Relaxed point defects in ZrTi2O6 (P1)

Each is one defect in a periodic cell, named by the atoms that it adds and removes. Nearby atoms may have rearranged, and its site needn't be the most stable one. Unless it was free, the lattice is the bulk crystal's, which may come from another functional.

One interstitial H atom (HO192Ti64Zr32, charge +1), loosely relaxed in r2SCAN:
289
Lattice="9.4552 11.0885 0.0263 14.1578 -5.5433 0.036 4.4411 -5.5561 -14.9877" pbc="T T T"
Ti 6.825 -2.862 -14.964
Ti 11.548 -2.856 -14.962
Ti 11.553 2.681 -14.957
Ti 16.254 -8.403 -14.947
Zr 9.12 -5.489 -14.92
Ti 16.269 -2.858 -14.938
Ti 20.985 -2.865 -14.93
Ti 20.983 2.61 -14.876
Ti 16.273 2.682 -14.942
O 14.977 -7.273 -14.162
O 10.289 -1.738 -14.159
O 10.275 -7.294 -14.146
O 19.731 -7.279 -14.128
O 5.939 -4.46 -14.077
O 10.663 -4.468 -14.093
O 15.372 -4.451 -14.05
O 15.01 -1.728 -14.14
O 19.73 -1.737 -14.125
O 24.457 -1.734 -14.115
O 10.666 1.088 -14.064
O 15.398 1.088 -14.059
O 15.025 3.814 -14.141
O 20.098 -4.458 -14.036
O 20.096 1.065 -14.016
O 24.828 1.092 -14.029
O 17.492 -8.792 -13.416
O 8.077 -3.281 -13.448
O 12.783 -3.264 -13.44
O 17.501 -3.259 -13.412
O 22.227 -3.262 -13.402
O 12.799 2.279 -13.432
O 17.513 2.281 -13.414
O 22.232 2.276 -13.39
O 8.159 -6.015 -13.219
O 12.89 -6.006 -13.238
O 17.618 -6.004 -13.226
O 8.182 -0.466 -13.247
O 12.902 -0.462 -13.229
O 17.626 -0.465 -13.22
O 22.35 -0.468 -13.207
O 12.915 5.088 -13.237
Ti 13.992 -7.65 -12.515
Ti 18.701 -7.653 -12.508
Ti 6.901 -4.809 -12.468
Ti 11.642 -4.828 -12.481
Ti 16.376 -4.827 -12.466
Ti 21.094 -4.83 -12.453
Ti 9.269 -2.113 -12.532
Ti 13.992 -2.117 -12.521
Ti 18.715 -2.12 -12.503
Ti 23.435 -2.12 -12.494
Ti 11.653 0.717 -12.475
Ti 16.38 0.712 -12.462
Ti 13.998 3.431 -12.519
Ti 18.722 3.405 -12.485
Ti 21.112 0.692 -12.427
Ti 25.824 0.718 -12.443
O 10.416 -6.038 -11.759
O 10.428 -0.494 -11.755
O 15.139 -6.035 -11.749
O 19.863 -6.036 -11.726
O 15.148 -0.492 -11.742
O 19.876 -0.503 -11.716
O 24.598 -0.49 -11.719
O 15.152 5.055 -11.733
O 15.254 -8.731 -11.62
O 5.818 -3.195 -11.642
O 10.535 -3.196 -11.638
O 15.254 -3.194 -11.614
O 19.978 -3.199 -11.599
O 10.545 2.347 -11.626
O 19.988 2.337 -11.592
O 15.264 2.354 -11.618
O 12.947 -7.315 -10.884
O 17.67 -7.312 -10.868
O 7.913 -4.418 -10.899
O 12.634 -4.421 -10.903
O 17.356 -4.419 -10.881
O 8.232 -1.774 -10.894
O 12.953 -1.775 -10.883
O 17.674 -1.77 -10.867
O 22.4 -1.773 -10.857
O 7.923 1.124 -10.905
O 12.643 1.124 -10.892
O 17.365 1.125 -10.882
O 22.091 1.123 -10.859
O 12.96 3.772 -10.882
O 17.686 3.767 -10.859
O 12.651 6.673 -10.894
Zr 9.324 -5.598 -10.067
Zr 14.047 -5.59 -10.058
Zr 9.334 -0.053 -10.07
Zr 14.052 -0.058 -10.056
Ti 16.366 -8.384 -9.991
Zr 18.769 -5.593 -10.041
Ti 6.931 -2.842 -10.008
Ti 11.651 -2.843 -10.005
Ti 16.371 -2.837 -9.993
Ti 21.095 -2.841 -9.977
Zr 23.505 -0.055 -10.032
Zr 18.775 -0.048 -10.041
Ti 11.663 2.696 -10.005
Ti 16.374 2.703 -9.988
Ti 21.105 2.709 -9.968
Zr 14.053 5.493 -10.047
O 5.931 -4.38 -9.173
O 10.656 -4.383 -9.168
O 15.379 -4.382 -9.151
O 10.662 1.161 -9.163
O 15.381 1.161 -9.154
O 15.172 -7.238 -9.077
O 20.101 -4.382 -9.138
O 5.74 -1.695 -9.091
O 10.457 -1.702 -9.089
O 15.178 -1.698 -9.07
O 19.898 -1.697 -9.061
O 20.106 1.164 -9.136
O 24.829 1.166 -9.13
O 10.467 3.845 -9.087
O 15.182 3.846 -9.07
O 19.907 3.849 -9.059
O 13 -6.051 -8.356
O 3.36 -3.178 -8.394
O 8.079 -3.182 -8.38
O 12.801 -3.183 -8.375
O 17.521 -3.181 -8.36
O 8.289 -0.513 -8.367
O 13.006 -0.512 -8.35
O 8.089 2.36 -8.383
O 12.808 2.362 -8.37
O 17.525 2.362 -8.358
O 17.73 -6.049 -8.331
O 17.726 -0.507 -8.339
O 22.453 -0.508 -8.333
O 22.249 2.366 -8.345
O 13.01 5.031 -8.349
O 17.732 5.036 -8.337
Ti 4.546 -2.031 -7.501
Ti 9.269 -2.032 -7.492
Ti 13.984 -2.033 -7.474
Ti 18.695 -2.021 -7.475
Ti 9.282 3.514 -7.503
Ti 13.993 3.513 -7.473
Ti 18.709 3.512 -7.462
Ti 23.43 3.522 -7.455
Zr 11.657 -4.863 -7.434
Zr 16.384 -4.86 -7.418
Zr 6.949 0.67 -7.449
Zr 11.672 0.685 -7.434
Zr 16.378 0.683 -7.421
Zr 21.112 0.678 -7.409
Zr 11.673 6.225 -7.434
Zr 16.393 6.227 -7.416
O 14.933 -5.963 -6.557
O 5.817 -3.144 -6.627
O 10.537 -3.147 -6.624
O 15.261 -3.149 -6.608
O 19.98 -3.147 -6.615
O 5.505 -0.424 -6.564
O 10.219 -0.418 -6.574
O 14.934 -0.421 -6.552
O 10.546 2.401 -6.622
O 15.264 2.396 -6.61
O 19.984 2.398 -6.6
O 24.707 2.399 -6.591
O 10.224 5.127 -6.573
O 14.941 5.128 -6.553
O 19.659 -0.419 -6.545
O 19.66 5.128 -6.543
O 3.401 -1.658 -5.895
O 8.117 -1.652 -5.895
O 12.835 -1.663 -5.882
O 17.56 -1.666 -5.872
O 8.115 3.909 -5.916
O 12.847 3.884 -5.88
O 17.561 3.886 -5.871
O 22.285 3.891 -5.861
O 7.985 -4.407 -5.725
O 12.715 -4.408 -5.724
O 17.439 -4.426 -5.697
O 7.998 1.146 -5.738
O 12.722 1.134 -5.719
O 17.438 1.135 -5.711
O 22.164 1.144 -5.7
O 12.724 6.678 -5.723
Ti 6.877 2.806 -5.114
Ti 11.604 8.319 -5.054
Ti 6.894 -2.767 -5.046
Ti 11.608 -2.774 -5.036
Ti 16.33 -2.775 -5.021
Ti 9.28 -0.028 -4.955
Ti 11.618 2.773 -5.035
Ti 16.336 2.772 -5.023
Ti 21.053 2.777 -5.015
Ti 13.984 -5.572 -4.931
Ti 4.552 -0.051 -4.946
Ti 13.989 -0.035 -4.924
Ti 18.712 -0.022 -4.921
Ti 9.275 5.521 -4.947
Ti 13.996 5.514 -4.928
Ti 18.718 5.512 -4.913
O 5.614 -1.658 -4.209
O 10.323 -1.653 -4.22
O 15.053 -1.658 -4.207
O 19.782 -1.648 -4.204
O 10.344 3.902 -4.224
O 15.061 3.897 -4.211
O 19.777 3.895 -4.2
O 24.505 3.896 -4.185
O 10.452 -4.406 -4.076
O 15.179 -4.412 -4.054
O 10.461 1.133 -4.076
O 15.171 1.14 -4.055
O 5.741 1.151 -4.084
O 10.454 6.69 -4.072
O 19.895 1.145 -4.049
O 15.167 6.694 -4.035
O 7.868 2.435 -3.464
O 12.539 -3.155 -3.408
O 17.265 -3.162 -3.392
O 7.819 -3.149 -3.408
O 8.198 -0.362 -3.352
O 12.544 2.384 -3.402
O 17.264 2.388 -3.393
O 21.984 2.397 -3.384
O 8.208 5.164 -3.356
O 12.537 7.915 -3.42
O 3.522 -0.408 -3.322
O 12.915 -0.4 -3.334
O 17.64 -0.393 -3.333
O 12.919 5.145 -3.341
O 17.644 5.155 -3.322
O 22.369 5.153 -3.315
Ti 2.245 0.757 -2.561
Ti 7.041 0.931 -2.649
Ti 6.964 6.313 -2.552
Ti 11.671 -4.781 -2.543
Zr 4.564 -2.236 -2.513
Zr 9.317 -2.157 -2.483
Zr 14.042 -2.18 -2.467
Ti 11.677 0.758 -2.535
Ti 16.397 0.762 -2.525
Zr 4.594 3.389 -2.499
Zr 9.362 3.417 -2.462
Zr 14.049 3.37 -2.478
Zr 18.763 3.373 -2.461
Ti 11.68 6.304 -2.546
Ti 16.403 6.305 -2.519
Zr 9.329 8.915 -2.483
O 1.061 -0.46 -1.745
O 5.93 -0.503 -1.658
O 10.478 -0.453 -1.706
O 15.217 -0.466 -1.708
O 5.777 5.095 -1.733
O 10.499 5.095 -1.706
O 15.224 5.081 -1.701
O 19.946 5.086 -1.695
O 10.643 -3.297 -1.462
O 5.967 2.264 -1.514
O 10.672 2.251 -1.458
O 10.673 7.79 -1.46
O 15.39 -3.315 -1.445
O 15.376 2.232 -1.442
O 20.103 2.246 -1.434
O 15.387 7.784 -1.431
H 6.759 -0.97 -1.324
O 3.436 1.199 -1.054
O 8.152 1.241 -1.067
O 12.868 6.769 -1.052
O 12.84 -4.326 -1.033
O 12.843 1.205 -1.023
O 17.566 1.206 -1.016
O 17.57 6.747 -0.994
O 8.137 6.764 -1.046
O 8.166 -1.59 -0.805
O 12.999 -1.624 -0.756
O 8.282 3.94 -0.766
O 13.008 3.923 -0.759
O 13.035 9.466 -0.762
O 17.722 -1.623 -0.744
O 17.729 3.916 -0.742
O 22.451 3.927 -0.732
Zr 14.172 -5.466 0.004
Zr 9.449 0.096 0.012
Zr 14.181 0.078 0.007
Zr 18.901 0.079 0.025
Zr 9.45 5.637 0.019
Zr 14.171 5.611 0.008
Zr 18.913 5.609 0.026

One interstitial H atom (HO96Ti32Zr16, charge +1), loosely relaxed in HSE06:
145
Lattice="9.4365 -5.5436 0.0237 9.449 5.5445 0.0254 0.274 0.0124 14.9991" pbc="T T T"
Ti 7.095 -2.853 0.023
Ti 7.085 2.698 0.021
Ti 11.793 -2.923 0.088
Zr 9.398 0.049 0.073
O 5.839 -1.735 0.832
O 15.251 -1.732 0.836
O 10.558 3.801 0.84
O 10.917 -4.466 0.939
O 10.545 -1.75 0.853
O 6.215 1.104 0.91
O 10.932 1.088 0.901
O 15.657 1.101 0.927
O 8.319 -3.238 1.568
O 13.042 -3.242 1.585
O 8.33 2.304 1.56
O 13.052 2.302 1.563
O 3.726 -0.448 1.745
O 8.432 -0.444 1.771
O 13.158 -0.445 1.759
O 17.885 -0.446 1.772
Ti 4.811 -2.121 2.454
Ti 9.54 -2.13 2.484
Ti 14.255 -2.1 2.483
Ti 2.485 0.702 2.514
Ti 7.175 0.741 2.523
Ti 11.909 0.722 2.514
Ti 16.647 0.72 2.524
Ti 9.54 3.427 2.462
O 1.245 -0.475 3.222
O 5.962 -0.46 3.229
O 10.68 -0.467 3.238
O 15.4 -0.465 3.243
O 6.082 -3.17 3.349
O 6.091 2.376 3.347
O 10.804 -3.182 3.372
O 10.808 2.367 3.355
O 8.175 -4.421 4.085
O 3.779 -1.773 4.092
O 8.503 -1.773 4.115
O 13.223 -1.772 4.117
O 3.46 1.12 4.085
O 8.18 1.128 4.094
O 12.9 1.123 4.092
O 8.505 3.776 4.107
Zr 4.875 -0.057 4.927
Zr 9.591 -0.056 4.934
Zr 14.311 -0.053 4.939
Zr 9.604 5.489 4.932
Ti 7.195 -2.844 4.97
Ti 11.917 -2.838 5.001
Ti 7.204 2.711 4.978
Ti 11.918 2.706 4.985
O 10.928 -4.379 5.83
O 6.215 1.164 5.813
O 10.935 1.162 5.822
O 15.655 1.164 5.83
O 5.996 -1.703 5.881
O 10.721 -1.7 5.902
O 15.44 -1.701 5.907
O 10.721 3.841 5.891
O 8.346 -3.157 6.617
O 13.068 -3.158 6.63
O 3.839 -0.492 6.632
O 8.352 2.388 6.619
O 13.075 2.384 6.623
O 8.57 -0.49 6.655
O 13.287 -0.495 6.655
O 18.006 -0.492 6.67
Ti 4.816 -2.017 7.471
Ti 9.536 -2.023 7.509
Ti 14.265 -2.02 7.516
Zr 2.496 0.714 7.542
Ti 9.526 3.536 7.501
Zr 7.219 0.713 7.55
Zr 11.939 0.701 7.553
Zr 16.656 0.714 7.563
O 6.097 -3.125 8.348
O 10.824 -3.122 8.376
O 1.051 -0.401 8.4
O 5.776 -0.401 8.405
O 10.502 -0.407 8.437
O 15.218 -0.408 8.426
O 6.11 2.419 8.361
O 10.83 2.424 8.356
O 8.409 -1.67 9.119
O 13.127 -1.659 9.122
O 3.678 -1.644 9.075
O 8.41 3.867 9.108
O 8.273 -4.414 9.244
O 3.558 1.143 9.25
O 8.287 1.117 9.266
O 12.999 1.144 9.258
Ti 7.159 -2.762 9.926
Ti 11.887 2.822 9.896
Ti 11.9 -2.751 9.964
Ti 4.847 -0.002 10.028
Ti 14.28 -0.016 10.039
Ti 7.179 2.78 9.953
Ti 9.565 -0.028 10.052
Ti 19 -0.002 10.068
O 5.904 -1.641 10.749
O 10.616 -1.655 10.792
O 15.332 -1.656 10.787
O 10.631 3.904 10.761
O 10.729 -4.398 10.925
O 6.047 1.125 10.894
O 10.759 1.144 10.911
O 15.471 1.119 10.907
O 12.878 2.442 11.545
O 8.086 -3.169 11.555
O 12.827 -3.134 11.595
O 3.775 -0.349 11.63
O 8.119 2.392 11.576
O 8.527 -0.38 11.684
O 17.92 -0.373 11.66
O 13.21 -0.338 11.65
Ti 12.057 0.951 12.349
Ti 2.525 0.784 12.435
Ti 7.265 0.784 12.442
Zr 9.56 -2.206 12.483
Zr 4.913 -2.086 12.507
Zr 14.314 -2.12 12.521
Ti 16.666 0.764 12.461
Zr 9.601 3.424 12.495
O 1.326 -0.421 13.25
O 10.929 -0.483 13.347
O 6.057 -0.414 13.271
O 15.468 -0.421 13.3
O 6.237 -3.255 13.494
O 10.939 -3.27 13.53
O 6.235 2.287 13.498
O 10.974 2.293 13.473
H 11.753 -0.948 13.677
O 8.394 -4.327 13.944
O 3.677 1.214 13.969
O 8.416 1.201 13.967
O 13.139 1.24 13.953
O 3.838 -1.611 14.214
O 8.577 -1.624 14.217
O 13.157 -1.581 14.199
O 8.56 3.922 14.222
Zr 9.706 -5.483 14.99
Zr 5.006 0.069 15.003
Zr 14.433 0.093 15.029
Ti 12.092 2.707 15.024

One interstitial H atom (HO96Ti32Zr16, charge -1), relaxed in HSE06:
145
Lattice="9.4365 -5.5436 0.0237 9.449 5.5445 0.0254 0.274 0.0124 14.9991" pbc="T T T"
Ti 7.108 -2.823 0.022
Zr 4.698 0.127 0.045
Ti 11.809 2.709 0.034
Ti 11.785 -2.803 0.183
O 10.334 -1.617 0.52
O 5.827 -1.725 0.837
O 15.288 -1.718 0.861
O 6.286 1.082 0.877
O 10.939 1.112 0.92
O 15.652 1.1 0.931
O 10.569 3.825 0.852
O 10.937 -4.45 0.995
O 8.366 -3.246 1.496
O 3.789 2.156 1.535
O 8.362 2.303 1.531
O 13.077 2.254 1.562
O 8.478 -0.428 1.739
O 3.722 -0.508 1.765
O 13.139 -0.49 1.759
O 17.913 -0.434 1.785
H 11.42 -2.435 1.914
Ti 9.751 -2.097 2.288
Ti 4.84 -2.139 2.436
Ti 14.295 -2.155 2.498
Ti 7.238 0.698 2.499
Ti 11.948 0.73 2.504
Ti 16.652 0.729 2.504
Ti 9.55 3.417 2.465
Ti 2.5 0.651 2.551
O 1.277 -0.542 3.244
O 5.987 -0.474 3.219
O 10.72 -0.54 3.183
O 15.413 -0.463 3.241
O 6.114 -3.174 3.332
O 6.139 2.363 3.342
O 10.823 2.336 3.352
O 10.767 -3.358 3.544
O 8.161 -4.445 4.095
O 3.799 -1.815 4.097
O 8.534 -1.813 4.092
O 13.232 -1.831 4.11
O 3.499 1.061 4.111
O 8.224 1.102 4.085
O 12.917 1.087 4.093
O 8.527 3.766 4.109
Ti 7.265 -2.846 4.937
Zr 4.917 -0.119 4.936
Zr 9.604 -0.138 4.902
Zr 14.334 -0.092 4.948
Zr 0.183 -0.023 4.9
Ti 11.901 -2.913 4.988
Ti 7.239 2.69 4.992
Ti 11.919 2.683 4.989
O 6.243 1.133 5.802
O 10.94 1.12 5.799
O 15.654 1.132 5.84
O 10.964 -4.437 5.905
O 6.016 -1.736 5.892
O 10.737 -1.736 5.913
O 15.452 -1.732 5.9
O 10.731 3.817 5.89
O 8.37 -3.18 6.611
O 3.857 -0.525 6.639
O 8.579 -0.506 6.632
O 8.356 2.38 6.625
O 13.071 2.363 6.632
O 13.093 -3.202 6.676
O 13.286 -0.516 6.662
O 18.028 -0.489 6.656
Ti 4.83 -2.049 7.489
Ti 9.558 -2.04 7.513
Ti 14.241 -2.047 7.525
Ti 9.541 3.528 7.513
Zr 2.533 0.657 7.592
Zr 7.225 0.683 7.552
Zr 11.931 0.697 7.552
Zr 16.664 0.7 7.564
O 6.105 2.396 8.348
O 6.105 -3.14 8.359
O 10.826 -3.147 8.387
O 1.052 -0.427 8.423
O 5.775 -0.423 8.413
O 10.499 -0.425 8.424
O 15.225 -0.414 8.442
O 10.824 2.409 8.36
O 3.663 -1.665 9.092
O 8.396 -1.677 9.098
O 13.118 -1.678 9.132
O 8.39 3.875 9.093
O 8.289 1.123 9.244
O 8.276 -4.418 9.258
O 3.569 1.132 9.288
O 13.002 1.124 9.261
Ti 7.15 2.796 9.943
Ti 7.18 -2.766 9.961
Ti 11.875 -2.759 9.982
Ti 14.28 -0.023 10.048
Ti 11.878 2.786 9.969
Ti 4.835 -0.042 10.05
Ti 9.549 -0.022 10.052
Ti 18.995 -0.018 10.098
O 5.883 -1.662 10.774
O 10.589 -1.663 10.787
O 15.308 -1.661 10.797
O 10.592 3.875 10.793
O 10.739 -4.425 10.918
O 6.029 1.122 10.874
O 10.756 1.131 10.882
O 15.48 1.117 10.908
O 8.089 2.415 11.542
O 8.114 -3.136 11.57
O 12.796 -3.127 11.617
O 8.45 -0.352 11.617
O 3.754 -0.348 11.649
O 12.827 2.419 11.585
O 13.191 -0.355 11.657
O 17.908 -0.363 11.682
Ti 7.21 0.787 12.423
Ti 11.956 0.8 12.447
Zr 4.847 -2.096 12.529
Ti 2.506 0.803 12.484
Ti 16.655 0.8 12.474
Zr 9.545 3.408 12.542
Zr 9.586 -2.127 12.561
Zr 14.261 -2.098 12.559
O 10.718 -0.362 13.222
O 1.308 -0.421 13.271
O 5.998 -0.36 13.284
O 15.459 -0.392 13.304
O 6.213 -3.239 13.485
O 6.203 2.324 13.5
O 10.941 2.3 13.528
O 10.901 -3.293 13.567
O 8.378 -4.291 13.95
O 8.403 1.324 13.87
O 3.647 1.247 13.983
O 13.115 1.24 13.967
O 3.819 -1.584 14.245
O 8.432 -1.534 14.164
O 8.544 3.985 14.248
O 13.25 -1.595 14.286
Zr 9.715 -5.408 15
Zr 14.416 0.098 15.033
Zr 9.684 0.186 14.97
Ti 7.35 2.735 15.007

One interstitial H atom (HO96Ti32Zr16, atomic moments summing to 0.9 μB), loosely relaxed in HSE06:
145
Lattice="9.4365 -5.5436 0.0237 9.449 5.5445 0.0254 0.274 0.0124 14.9991" pbc="T T T"
Ti 7.097 -2.854 0.021
Zr 4.725 0.053 0.015
Ti 7.086 2.7 0.025
Ti 11.818 2.697 0.032
Ti 11.79 -2.923 0.089
Zr 9.391 0.049 0.076
O 10.542 -1.752 0.844
O 5.837 -1.741 0.823
O 15.251 -1.735 0.833
O 10.555 3.801 0.842
O 10.91 -4.468 0.93
O 6.21 1.105 0.91
O 10.928 1.089 0.889
O 15.659 1.088 0.901
O 13.041 -3.25 1.58
O 8.32 -3.25 1.552
O 8.33 2.3 1.559
O 13.051 2.286 1.554
O 3.709 -0.451 1.734
O 13.151 -0.452 1.756
O 17.875 -0.453 1.768
O 8.417 -0.448 1.761
Ti 4.834 -2.145 2.465
Ti 9.538 -2.141 2.486
Ti 14.255 -2.112 2.483
Ti 2.481 0.692 2.511
Ti 7.172 0.737 2.525
Ti 11.907 0.725 2.503
Ti 16.625 0.72 2.518
Ti 9.535 3.431 2.468
O 1.232 -0.479 3.226
O 5.957 -0.474 3.22
O 10.669 -0.464 3.204
O 15.393 -0.479 3.232
O 6.063 -3.206 3.304
O 6.092 2.363 3.345
O 10.804 2.367 3.349
O 10.797 -3.198 3.356
O 8.17 -4.434 4.06
O 3.777 -1.784 4.091
O 8.506 -1.777 4.096
O 13.233 -1.785 4.098
O 3.464 1.095 4.069
O 8.179 1.123 4.089
O 12.885 1.114 4.09
O 8.501 3.773 4.111
Zr 4.879 -0.067 4.924
Zr 9.6 -0.069 4.921
Zr 14.293 -0.072 4.927
Zr 9.6 5.502 4.94
Ti 7.254 -2.875 5.037
Ti 11.916 -2.845 5.005
Ti 7.208 2.704 4.985
Ti 11.917 2.707 4.988
O 10.933 -4.381 5.845
O 10.767 -1.689 5.801
O 15.622 1.144 5.812
O 6.218 1.157 5.815
O 10.929 1.164 5.823
O 5.983 -1.703 5.889
O 15.438 -1.709 5.903
O 10.717 3.844 5.888
O 8.285 -3.218 6.526
O 13.083 -3.161 6.635
O 3.842 -0.487 6.63
O 8.567 -0.482 6.64
O 8.349 2.39 6.621
O 13.069 2.391 6.619
O 13.282 -0.497 6.657
O 17.999 -0.499 6.667
Ti 4.833 -2.006 7.451
Ti 9.591 -1.974 7.55
Ti 14.267 -2.02 7.52
Zr 16.653 0.727 7.543
Ti 9.527 3.54 7.502
Zr 2.509 0.719 7.567
Zr 7.227 0.707 7.551
Zr 11.947 0.72 7.551
O 6.099 -3.116 8.34
O 10.89 -3.15 8.417
O 1.047 -0.399 8.397
O 5.777 -0.4 8.406
O 15.216 -0.4 8.425
O 6.114 2.424 8.364
O 10.831 2.438 8.356
O 10.533 -0.357 8.493
O 13.142 -1.653 9.131
O 3.672 -1.629 9.078
O 8.411 3.879 9.111
O 8.28 -4.392 9.229
O 8.362 -1.596 9.209
O 3.584 1.141 9.268
O 8.289 1.141 9.269
O 13.002 1.159 9.261
Ti 7.169 -2.741 9.918
Ti 11.894 2.836 9.894
Ti 11.906 -2.747 9.972
Ti 4.855 -0.01 10.04
Ti 14.279 -0.018 10.033
Ti 7.184 2.785 9.953
Ti 9.548 -0.021 10.065
Ti 18.998 0.012 10.066
O 10.617 -1.653 10.806
O 15.334 -1.656 10.79
O 5.888 -1.643 10.759
O 10.632 3.917 10.761
O 10.729 -4.397 10.936
O 6.056 1.124 10.899
O 15.462 1.103 10.919
O 10.749 1.159 10.933
O 12.876 2.45 11.544
O 8.083 -3.17 11.554
O 12.839 -3.142 11.609
O 3.774 -0.349 11.639
O 8.12 2.399 11.582
O 8.529 -0.371 11.718
O 17.92 -0.367 11.652
O 13.201 -0.339 11.653
Ti 12.049 0.953 12.342
Ti 2.526 0.786 12.443
Zr 9.554 -2.207 12.487
Zr 4.908 -2.086 12.513
Zr 14.315 -2.115 12.524
Ti 7.26 0.788 12.451
Ti 16.658 0.766 12.454
Zr 9.606 3.432 12.492
O 1.322 -0.415 13.256
O 6.054 -0.41 13.277
O 15.466 -0.417 13.304
O 10.923 -0.473 13.35
O 6.242 -3.253 13.486
O 10.947 -3.26 13.523
O 6.235 2.291 13.498
O 10.974 2.302 13.474
H 11.74 -0.946 13.678
O 8.403 -4.318 13.933
O 13.14 1.247 13.948
O 3.675 1.21 13.976
O 8.413 1.207 13.977
O 3.832 -1.608 14.216
O 8.574 -1.622 14.218
O 13.165 -1.585 14.203
O 8.556 3.924 14.217
Zr 9.692 -5.481 14.998
Zr 14.417 0.091 15.028
